Relaxed structures from a DFT study of an adlayer of CH3 on Mo(110)

They can include metastable forms and reference structures, such as a clean host or a free molecule. Learned potentials proposed many of the starting structures, and made any amorphous part.

A slab (C14H42Mo64), relaxed in rev-vdW-DF2 with the first 32 atoms held:
120
Lattice="10.9074 0 0 -3.6358 10.2836 0 0 0 25" pbc="T T F"
Mo 0 0 6
Mo 2.727 0 6
Mo 5.454 0 6
Mo 8.181 0 6
Mo -0.909 2.571 6
Mo 1.818 2.571 6
Mo 4.545 2.571 6
Mo 7.272 2.571 6
Mo -1.818 5.142 6
Mo 0.909 5.142 6
Mo 3.636 5.142 6
Mo 6.363 5.142 6
Mo -2.727 7.713 6
Mo 0 7.713 6
Mo 2.727 7.713 6
Mo 5.454 7.713 6
Mo 0.909 1.285 8.226
Mo 3.636 1.285 8.226
Mo 6.363 1.285 8.226
Mo 9.089 1.285 8.226
Mo 0 3.856 8.226
Mo 2.727 3.856 8.226
Mo 5.454 3.856 8.226
Mo 8.181 3.856 8.226
Mo -0.909 6.427 8.226
Mo 1.818 6.427 8.226
Mo 4.545 6.427 8.226
Mo 7.272 6.427 8.226
Mo -1.818 8.998 8.226
Mo 0.909 8.998 8.226
Mo 3.636 8.998 8.226
Mo 6.363 8.998 8.226
Mo 1.846 2.536 10.429
Mo 9.981 2.546 10.409
Mo 4.534 2.6 10.409
Mo 0.895 5.139 10.426
Mo 6.341 5.15 10.436
Mo 9.076 5.123 10.421
Mo 4.557 10.271 10.448
Mo 5.47 0.046 10.458
Mo 7.29 2.612 10.493
Mo 3.637 5.151 10.466
Mo -2.692 7.704 10.488
Mo 0.008 7.715 10.48
Mo 2.72 7.713 10.501
Mo 5.425 7.726 10.465
Mo -0.889 10.248 10.494
Mo -3.62 10.26 10.52
Mo 0.05 3.784 12.42
Mo 6.416 1.471 12.537
Mo 1.837 6.395 12.533
Mo 7.201 6.423 12.451
Mo 3.553 1.297 12.597
Mo 9.137 1.335 12.648
Mo 3.71 9.075 12.638
Mo 0.869 1.236 12.688
Mo 2.604 3.824 12.723
Mo 5.441 3.968 12.679
Mo -1.732 8.845 12.743
Mo -1.176 6.06 12.825
Mo 6.485 8.915 12.757
Mo 1.085 9.176 12.838
Mo 4.371 6.37 12.994
Mo 8.21 3.879 13.285
H 4.889 1.117 14.136
H 4.081 2.761 14.126
C -0.291 7.757 14.146
C 7.637 0.469 14.171
C 5.093 2.25 14.156
H -0.168 6.636 14.306
H 0.832 7.95 14.263
C 2.364 0.559 14.365
H 0.333 3.894 14.385
C -0.601 4.529 14.426
C 8.157 5.935 14.439
H 7.199 6.521 14.445
C 4.795 8.249 14.401
H 3.26 9.914 14.358
H 6.99 1.321 14.5
C -0.51 1.508 14.588
H 9.402 2.026 14.582
H 6.026 4.337 14.559
H 1.681 6.06 14.629
H 1.357 0.879 14.703
C 5.23 5.127 14.715
C 2.719 6.477 14.678
H 5.115 7.223 14.696
H 5.668 8.877 14.684
H -1.18 9.82 14.738
H 9.518 3.843 14.844
C 7.67 8.719 14.784
H 7.823 4.955 14.9
H -2.225 8.334 14.933
H 8.332 0.384 15.012
H 3.026 1.14 15.018
C 2.363 3.555 15.028
H 2.64 7.478 15.088
H 0.062 2.254 15.151
H 5.419 2.397 15.194
H -0.56 8.006 15.194
H 4.086 8.507 15.2
C 1.405 9.641 15.245
H 10.269 0.647 15.252
H 1.792 2.667 15.309
H 4.471 4.663 15.344
H -0.384 5.137 15.323
H -2.188 6.369 15.278
H 3.158 5.839 15.442
H 5.822 5.772 15.383
H 7.091 7.992 15.364
H -3.275 9.65 15.35
H 1.833 4.399 15.481
H 5.588 0.244 15.595
H 3.292 3.472 15.618
C 7.787 3.203 15.655
H 0.404 9.713 15.689
H 1.881 8.793 15.762
H 7.985 2.153 15.903
H 6.759 3.415 15.983
H 8.426 3.786 16.344

A slab (C14H42Mo64), relaxed in rev-vdW-DF2 with the first 32 atoms held:
120
Lattice="10.9074 0 0 -3.6358 10.2836 0 0 0 25" pbc="T T F"
Mo 0 0 6
Mo 2.727 0 6
Mo 5.454 0 6
Mo 8.181 0 6
Mo -0.909 2.571 6
Mo 1.818 2.571 6
Mo 4.545 2.571 6
Mo 7.272 2.571 6
Mo -1.818 5.142 6
Mo 0.909 5.142 6
Mo 3.636 5.142 6
Mo 6.363 5.142 6
Mo -2.727 7.713 6
Mo 0 7.713 6
Mo 2.727 7.713 6
Mo 5.454 7.713 6
Mo 0.909 1.285 8.226
Mo 3.636 1.285 8.226
Mo 6.363 1.285 8.226
Mo 9.089 1.285 8.226
Mo 0 3.856 8.226
Mo 2.727 3.856 8.226
Mo 5.454 3.856 8.226
Mo 8.181 3.856 8.226
Mo -0.909 6.427 8.226
Mo 1.818 6.427 8.226
Mo 4.545 6.427 8.226
Mo 7.272 6.427 8.226
Mo -1.818 8.998 8.226
Mo 0.909 8.998 8.226
Mo 3.636 8.998 8.226
Mo 6.363 8.998 8.226
Mo 7.252 2.547 10.448
Mo -0.884 2.552 10.393
Mo 1.854 2.551 10.439
Mo 4.53 2.587 10.426
Mo -1.806 5.134 10.413
Mo 0.924 5.143 10.442
Mo 6.338 5.155 10.437
Mo 1.824 10.27 10.446
Mo 3.655 5.15 10.495
Mo -2.699 7.698 10.483
Mo -0.03 7.714 10.461
Mo 2.73 7.734 10.485
Mo 5.42 7.733 10.468
Mo -0.903 10.239 10.473
Mo -3.619 10.274 10.53
Mo 4.553 10.271 10.489
Mo 3.609 1.188 12.507
Mo 0.164 3.854 12.507
Mo 8.258 3.904 12.495
Mo 1.941 6.447 12.536
Mo 7.222 6.42 12.518
Mo 6.318 1.33 12.605
Mo 0.856 1.26 12.698
Mo 9.239 1.48 12.686
Mo 5.427 3.818 12.723
Mo 6.385 8.847 12.733
Mo 3.655 9.111 12.722
Mo 2.765 3.689 12.82
Mo -0.868 6.201 12.841
Mo 4.523 6.289 12.809
Mo -1.781 8.956 12.844
Mo 1.038 8.922 12.872
C 8.386 5.501 14.03
H 8.73 0.225 14.109
H 7.851 1.867 14.084
C 7.713 0.712 14.165
C 2.296 0.345 14.307
H 0.726 4.046 14.404
H 8.395 4.38 14.368
H 0.578 7.753 14.406
C -0.534 7.905 14.375
H 3.339 0.749 14.463
H 1.661 1.229 14.552
C 5.651 2.34 14.583
C -0.006 4.9 14.572
C 5.556 5.28 14.645
C 2.886 6.226 14.571
H -0.904 6.848 14.623
H 1.931 6.792 14.638
C 4.858 8.485 14.615
C -0.464 1.703 14.73
H 6.309 4.477 14.702
C 7.519 8.532 14.652
H 4.808 2.997 14.807
H -2.317 8.382 14.829
H 3.772 8.599 14.826
H 5.271 1.357 14.889
H 9.61 2.395 14.941
H 2.715 5.267 15.043
H 8.212 5.936 15.03
H 6.155 6.126 15.001
H 5.119 7.498 14.988
H 0.384 2.266 15.135
C 2.794 3.235 15.134
H 7.106 7.644 15.147
C 1.633 9.34 15.13
H 7.483 0.596 15.231
H -0.782 4.497 15.235
H 0.64 5.535 15.189
H 3.517 6.805 15.243
H -1.457 10.06 15.242
H 6.475 2.604 15.264
H 5.324 9.198 15.304
H 7.268 9.406 15.267
H 10.315 0.817 15.368
H 4.804 5.065 15.413
H -0.681 8.313 15.391
H 2.432 10.022 15.405
H 3.046 2.225 15.471
H 0.708 9.766 15.549
H 1.826 3.463 15.613
H 3.509 3.874 15.674
H 1.812 8.415 15.703
H 8.498 3.016 17.064
H 7.261 4.316 17.09
C 8.151 3.915 17.591
H 8.948 4.669 17.584
H 7.902 3.655 18.626

A slab (C14H42Mo64), relaxed in rev-vdW-DF2 with the first 32 atoms held:
120
Lattice="10.9074 0 0 -3.6358 10.2836 0 0 0 25" pbc="T T F"
Mo 0 0 6
Mo 2.727 0 6
Mo 5.454 0 6
Mo 8.181 0 6
Mo -0.909 2.571 6
Mo 1.818 2.571 6
Mo 4.545 2.571 6
Mo 7.272 2.571 6
Mo -1.818 5.142 6
Mo 0.909 5.142 6
Mo 3.636 5.142 6
Mo 6.363 5.142 6
Mo -2.727 7.713 6
Mo 0 7.713 6
Mo 2.727 7.713 6
Mo 5.454 7.713 6
Mo 0.909 1.285 8.226
Mo 3.636 1.285 8.226
Mo 6.363 1.285 8.226
Mo 9.089 1.285 8.226
Mo 0 3.856 8.226
Mo 2.727 3.856 8.226
Mo 5.454 3.856 8.226
Mo 8.181 3.856 8.226
Mo -0.909 6.427 8.226
Mo 1.818 6.427 8.226
Mo 4.545 6.427 8.226
Mo 7.272 6.427 8.226
Mo -1.818 8.998 8.226
Mo 0.909 8.998 8.226
Mo 3.636 8.998 8.226
Mo 6.363 8.998 8.226
Mo 5.475 0.009 10.427
Mo 8.148 0.013 10.444
Mo 0.935 5.132 10.449
Mo 9.076 5.159 10.445
Mo -0.003 7.704 10.441
Mo 8.173 7.697 10.427
Mo -3.627 10.257 10.422
Mo -0.946 10.279 10.423
Mo 1.837 2.535 10.488
Mo -0.899 2.579 10.469
Mo 4.569 2.556 10.48
Mo 7.298 2.56 10.45
Mo 6.374 5.133 10.496
Mo 3.612 5.151 10.478
Mo 2.73 7.714 10.488
Mo 5.432 7.686 10.47
Mo 0.855 9.136 12.412
Mo 6.296 9.056 12.42
Mo -0.843 6.454 12.531
Mo 0.893 1.275 12.636
Mo 0 3.866 12.642
Mo 2.815 3.902 12.578
Mo 5.48 3.862 12.57
Mo 8.374 3.922 12.63
Mo 6.364 1.254 12.708
Mo 4.593 6.452 12.728
Mo 9.185 1.149 12.758
Mo -1.954 8.761 12.845
Mo 3.738 1.221 12.878
Mo 1.812 6.394 12.881
Mo 7.256 6.41 12.987
Mo 3.545 8.871 12.958
H 6.834 4.076 14.025
H 7.948 2.637 14.14
C 6.844 2.9 14.098
C 1.786 8.317 14.244
C 1.951 0.268 14.262
C 1.189 2.795 14.266
H 1.044 3.92 14.308
C 7.336 8.468 14.309
H 0.921 9.091 14.328
H 6.391 9.093 14.348
C 4.294 4.558 14.365
H -0.433 6.596 14.52
H 1.272 7.329 14.466
H -1.352 9.509 14.519
H 2.905 0.78 14.591
H 2.25 2.731 14.556
C -1.225 4.21 14.593
H 3.299 4.154 14.635
H 5.233 6.961 14.603
C -1.101 7.49 14.632
C 6.838 0.304 14.655
H 7.029 7.438 14.666
C 4.465 7.768 14.733
H 8.705 4.691 14.752
H 3.735 9.632 14.849
H 4.271 5.527 14.871
C 9.614 0.93 15.011
H 4.971 3.953 14.978
H -0.55 4.94 15.047
H 5.857 0.192 15.112
H 1.323 0.512 15.132
H 0.637 2.458 15.152
H 6.595 2.776 15.161
H -1.171 3.313 15.212
H -0.428 8.134 15.217
H 2.21 8.469 15.242
H -3.106 8.823 15.24
H 7.419 0.97 15.286
C 4.202 1.613 15.286
C 1.754 5.728 15.29
H -1.883 7.168 15.316
H 5.097 8.469 15.295
H -0.261 0.96 15.365
C 7.021 5.749 15.408
H 9.184 0.027 15.46
H 9.108 1.763 15.525
H 5.149 2.097 15.505
H 3.739 7.388 15.457
H 1.817 4.684 15.62
H 6.822 4.703 15.668
H 2.612 6.234 15.75
H 4.207 0.653 15.834
H 3.416 2.217 15.769
H 0.87 6.137 15.812
H 7.959 6.006 15.921
H 6.238 6.321 15.933

A slab (C14H42Mo64), relaxed in rev-vdW-DF2 with the first 32 atoms held:
120
Lattice="10.9074 0 0 -3.6358 10.2836 0 0 0 25" pbc="T T F"
Mo 0 0 6
Mo 2.727 0 6
Mo 5.454 0 6
Mo 8.181 0 6
Mo -0.909 2.571 6
Mo 1.818 2.571 6
Mo 4.545 2.571 6
Mo 7.272 2.571 6
Mo -1.818 5.142 6
Mo 0.909 5.142 6
Mo 3.636 5.142 6
Mo 6.363 5.142 6
Mo -2.727 7.713 6
Mo 0 7.713 6
Mo 2.727 7.713 6
Mo 5.454 7.713 6
Mo 0.909 1.285 8.226
Mo 3.636 1.285 8.226
Mo 6.363 1.285 8.226
Mo 9.089 1.285 8.226
Mo 0 3.856 8.226
Mo 2.727 3.856 8.226
Mo 5.454 3.856 8.226
Mo 8.181 3.856 8.226
Mo -0.909 6.427 8.226
Mo 1.818 6.427 8.226
Mo 4.545 6.427 8.226
Mo 7.272 6.427 8.226
Mo -1.818 8.998 8.226
Mo 0.909 8.998 8.226
Mo 3.636 8.998 8.226
Mo 6.363 8.998 8.226
Mo 1.846 2.548 10.437
Mo -0.89 2.55 10.393
Mo 4.525 2.589 10.421
Mo -1.812 5.134 10.412
Mo 0.91 5.128 10.444
Mo 6.326 5.165 10.448
Mo 1.827 10.283 10.444
Mo 7.252 2.557 10.45
Mo 3.65 5.155 10.476
Mo -2.686 7.697 10.477
Mo -0.01 7.715 10.473
Mo 2.728 7.722 10.494
Mo 5.423 7.739 10.469
Mo -0.896 10.243 10.479
Mo -3.615 10.272 10.526
Mo 4.55 10.28 10.461
Mo 3.601 1.187 12.519
Mo 0.131 3.826 12.526
Mo 8.257 3.895 12.492
Mo 1.935 6.379 12.54
Mo 7.227 6.453 12.509
Mo 6.283 1.407 12.593
Mo 3.695 9.095 12.646
Mo 0.828 1.265 12.704
Mo 9.181 1.395 12.674
Mo 5.4 3.892 12.728
Mo 6.451 8.9 12.705
Mo 2.751 3.743 12.782
Mo -0.884 6.179 12.836
Mo -1.741 8.959 12.831
Mo 1.069 8.985 12.913
Mo 4.489 6.379 12.966
C 8.354 5.516 14.015
C 7.808 0.562 14.111
H 7.734 1.728 14.084
H 6.705 0.225 14.155
C 2.284 0.374 14.311
H 8.291 4.389 14.348
H 0.654 7.678 14.339
C -0.459 7.893 14.342
C 4.766 8.33 14.45
H 3.282 0.863 14.496
H 0.606 3.978 14.454
H 1.568 1.176 14.603
C 5.574 2.321 14.587
H 6.303 4.458 14.641
C -0.148 4.807 14.606
H 1.744 6.11 14.562
H -0.856 6.849 14.605
C -0.538 1.617 14.717
C 5.574 5.291 14.708
C 2.84 6.327 14.65
C 7.597 8.498 14.682
H 4.796 3.07 14.76
H 4.944 7.316 14.849
H 9.507 2.288 14.886
H 5.56 8.952 14.873
H 5.092 1.414 14.968
H 8.232 5.937 15.029
H -2.284 8.256 14.956
H 3.855 8.656 14.976
H 8.126 0.361 15.143
C 2.733 3.381 15.07
H 6.235 6.065 15.117
H 7.053 7.637 15.085
H 0.269 2.213 15.164
H -0.952 4.371 15.21
H 2.881 7.259 15.209
C 1.567 9.426 15.22
H -1.42 10.01 15.195
H 10.238 0.726 15.345
H 6.412 2.549 15.266
H 0.433 5.435 15.296
H 3.155 5.53 15.313
H 7.347 9.375 15.296
H 2.783 2.349 15.431
H -0.582 8.31 15.356
H 4.876 5.021 15.512
H 1.849 3.815 15.556
H 3.568 3.877 15.584
H 0.646 9.888 15.608
H 2.384 10.053 15.602
H 1.661 8.475 15.763
H 8.473 2.933 17.027
H 7.259 4.256 17.033
C 8.096 3.804 17.58
H 8.904 4.538 17.691
H 7.753 3.484 18.571

A slab (C16H48Mo64), relaxed in rev-vdW-DF2 with the first 32 atoms held:
128
Lattice="10.9074 0 0 -3.6358 10.2836 0 0 0 25" pbc="T T F"
Mo 0 0 6
Mo 2.727 0 6
Mo 5.454 0 6
Mo 8.181 0 6
Mo -0.909 2.571 6
Mo 1.818 2.571 6
Mo 4.545 2.571 6
Mo 7.272 2.571 6
Mo -1.818 5.142 6
Mo 0.909 5.142 6
Mo 3.636 5.142 6
Mo 6.363 5.142 6
Mo -2.727 7.713 6
Mo 0 7.713 6
Mo 2.727 7.713 6
Mo 5.454 7.713 6
Mo 0.909 1.285 8.226
Mo 3.636 1.285 8.226
Mo 6.363 1.285 8.226
Mo 9.089 1.285 8.226
Mo 0 3.856 8.226
Mo 2.727 3.856 8.226
Mo 5.454 3.856 8.226
Mo 8.181 3.856 8.226
Mo -0.909 6.427 8.226
Mo 1.818 6.427 8.226
Mo 4.545 6.427 8.226
Mo 7.272 6.427 8.226
Mo -1.818 8.998 8.226
Mo 0.909 8.998 8.226
Mo 3.636 8.998 8.226
Mo 6.363 8.998 8.226
Mo 0.003 0.02 10.435
Mo 5.457 0.02 10.435
Mo -0.023 7.721 10.402
Mo 2.669 7.723 10.439
Mo 5.431 7.721 10.402
Mo 8.123 7.723 10.439
Mo -0.874 10.265 10.405
Mo 4.58 10.265 10.405
Mo -0.886 2.608 10.472
Mo 1.839 2.595 10.494
Mo 4.567 2.608 10.472
Mo 7.292 2.595 10.495
Mo -1.814 5.128 10.507
Mo 0.928 5.136 10.506
Mo 3.64 5.129 10.507
Mo 6.382 5.136 10.506
Mo -1.823 9.044 12.505
Mo 3.631 9.044 12.505
Mo 1.041 1.247 12.6
Mo 6.495 1.247 12.6
Mo 3.687 1.331 12.601
Mo 9.14 1.331 12.601
Mo -0.994 6.459 12.57
Mo 1.796 6.519 12.585
Mo 4.46 6.459 12.571
Mo 7.249 6.519 12.585
Mo 0.177 3.8 13.023
Mo 5.631 3.8 13.023
Mo 2.582 3.873 13.046
Mo 8.036 3.872 13.046
Mo 0.987 9.022 12.955
Mo 6.441 9.022 12.954
C 2.624 0.076 14.014
C 8.076 0.077 14.015
H 5.05 0.831 13.976
H 10.503 0.831 13.976
H 0.323 6.198 14.099
H 5.777 6.198 14.099
C -0.217 1.983 14.215
C 5.237 1.983 14.215
H 4.215 2.528 14.178
H 9.67 2.528 14.178
C 2.962 5.861 14.314
C 8.416 5.861 14.314
C 0.434 7.346 14.32
C 5.888 7.346 14.32
H -1.49 9.4 14.411
H 3.964 9.4 14.411
H -0.577 7.732 14.534
H 4.877 7.733 14.534
H -1.471 6.132 14.632
H 3.982 6.133 14.632
H 2.942 4.781 14.706
H 8.395 4.78 14.706
H 2.86 0.545 14.983
H 8.312 0.546 14.983
H 2.357 6.343 15.096
H 7.812 6.343 15.095
C 1.741 9.37 15.143
C 7.195 9.371 15.143
H -0.024 1.899 15.29
H 5.43 1.899 15.29
C 2.641 3.045 15.334
C 8.094 3.044 15.334
C 0.086 4.418 15.272
C 5.54 4.419 15.272
H 0.896 7.272 15.312
H 6.35 7.272 15.311
H 1.913 2.233 15.351
H 7.365 2.234 15.351
H -3.131 10.269 15.38
H 2.322 10.269 15.381
H 2.361 8.52 15.464
H 7.814 8.52 15.464
H -0.894 4.753 15.621
H 4.561 4.756 15.622
H 0.804 5.19 15.573
H 6.26 5.19 15.573
H 3.578 2.668 15.756
H 9.031 2.665 15.755
H 0.841 9.378 15.781
H 6.295 9.379 15.78
H 0.327 3.556 15.897
H 5.78 3.556 15.897
H 2.3 3.808 16.045
H 7.755 3.808 16.045
H -1.115 8.333 17.183
H 4.349 8.359 17.183
H -0.883 6.554 17.291
H 4.577 6.58 17.287
H -2.424 7.296 17.831
H 3.042 7.325 17.837
C -1.336 7.431 17.77
C 4.129 7.458 17.769
H -0.927 7.548 18.78
H 4.545 7.572 18.777

A slab (C16H48Mo64), relaxed in rev-vdW-DF2 with the first 32 atoms held:
128
Lattice="10.9074 0 0 -3.6358 10.2836 0 0 0 25" pbc="T T F"
Mo 0 0 6
Mo 2.727 0 6
Mo 5.454 0 6
Mo 8.181 0 6
Mo -0.909 2.571 6
Mo 1.818 2.571 6
Mo 4.545 2.571 6
Mo 7.272 2.571 6
Mo -1.818 5.142 6
Mo 0.909 5.142 6
Mo 3.636 5.142 6
Mo 6.363 5.142 6
Mo -2.727 7.713 6
Mo 0 7.713 6
Mo 2.727 7.713 6
Mo 5.454 7.713 6
Mo 0.909 1.285 8.226
Mo 3.636 1.285 8.226
Mo 6.363 1.285 8.226
Mo 9.089 1.285 8.226
Mo 0 3.856 8.226
Mo 2.727 3.856 8.226
Mo 5.454 3.856 8.226
Mo 8.181 3.856 8.226
Mo -0.909 6.427 8.226
Mo 1.818 6.427 8.226
Mo 4.545 6.427 8.226
Mo 7.272 6.427 8.226
Mo -1.818 8.998 8.226
Mo 0.909 8.998 8.226
Mo 3.636 8.998 8.226
Mo 6.363 8.998 8.226
Mo 1.789 2.546 10.438
Mo -0.917 2.599 10.444
Mo 7.278 2.597 10.442
Mo 3.684 5.136 10.449
Mo 9.082 5.114 10.43
Mo -2.718 7.736 10.449
Mo -0.025 7.692 10.427
Mo 5.456 7.743 10.425
Mo -0.889 10.242 10.445
Mo 1.858 10.28 10.446
Mo 7.267 10.267 10.413
Mo 4.576 2.575 10.499
Mo 0.923 5.093 10.451
Mo 6.328 5.147 10.506
Mo 2.749 7.714 10.507
Mo 4.492 10.263 10.487
Mo 0.97 1.169 12.512
H 0.597 5.104 12.535
Mo -0.874 6.342 12.52
Mo 3.769 1.237 12.604
Mo 9.119 1.34 12.609
Mo 2.728 3.709 12.602
Mo 8.08 3.953 12.631
Mo 1.98 6.401 12.607
Mo 7.274 6.502 12.587
Mo 0.887 8.854 12.617
Mo 6.381 9.047 12.564
Mo 6.423 1.583 12.681
Mo 4.633 6.712 12.7
Mo 0.094 3.455 13.324
H 2.317 0.25 13.389
Mo -1.585 8.688 13.405
C 3.353 5.242 13.839
C 5.155 0.11 13.853
Mo 5.267 3.806 13.863
Mo 3.409 8.918 13.85
H 6.274 0.316 14.164
H 4.485 5.454 14.162
H 8.066 0.351 14.334
C 9.098 2.783 14.331
H 5.36 9.062 14.303
C 5.471 10.196 14.269
H 2.47 3.048 14.444
H 8.133 3.338 14.438
C 7.246 5.091 14.43
H -0.815 5.792 14.431
H 0.644 8.204 14.424
C 7.275 8.246 14.416
H 0.691 0.706 14.462
H 3.332 1.485 14.528
C 3.511 2.598 14.497
H 1.529 6.641 14.492
C 1.697 7.762 14.506
H 7.078 6.175 14.611
H 8.134 7.552 14.557
H -3.193 9.269 14.59
H 7.065 1.63 14.707
H 5.261 6.761 14.712
C 0.63 1.786 14.784
H -1.08 3.54 14.803
C -1.086 6.843 14.793
H 4.761 0.142 14.877
H 2.949 5.27 14.858
H 6.304 4.791 15.044
C 6.318 2.361 15.115
C 4.466 7.453 15.112
H 8.972 2.101 15.184
H 7.988 4.867 15.216
H 9.561 0.102 15.253
H 1.536 1.937 15.371
H -0.253 7.11 15.444
H 6.739 8.094 15.364
H -0.177 1.727 15.521
C 0.675 4.325 15.46
H 0.819 5.408 15.493
H -1.893 6.597 15.503
C -1.101 9.42 15.54
H 3.721 2.748 15.563
H 1.821 7.885 15.593
H 2.385 0.214 15.688
H 5.615 1.765 15.705
H 3.754 6.834 15.665
H 6.952 2.914 15.825
H 1.597 3.868 15.841
H 5.045 8.01 15.862
H -0.078 9.19 15.872
C 3.216 9.507 16.091
H -0.089 4.108 16.231
C 4.922 4.375 16.182
H 3.862 4.631 16.314
H -1.771 8.912 16.252
H 2.295 10.074 16.293
H 4.063 10.123 16.432
H 5.499 5.228 16.582
H 3.187 8.621 16.742
H 5.146 3.51 16.82
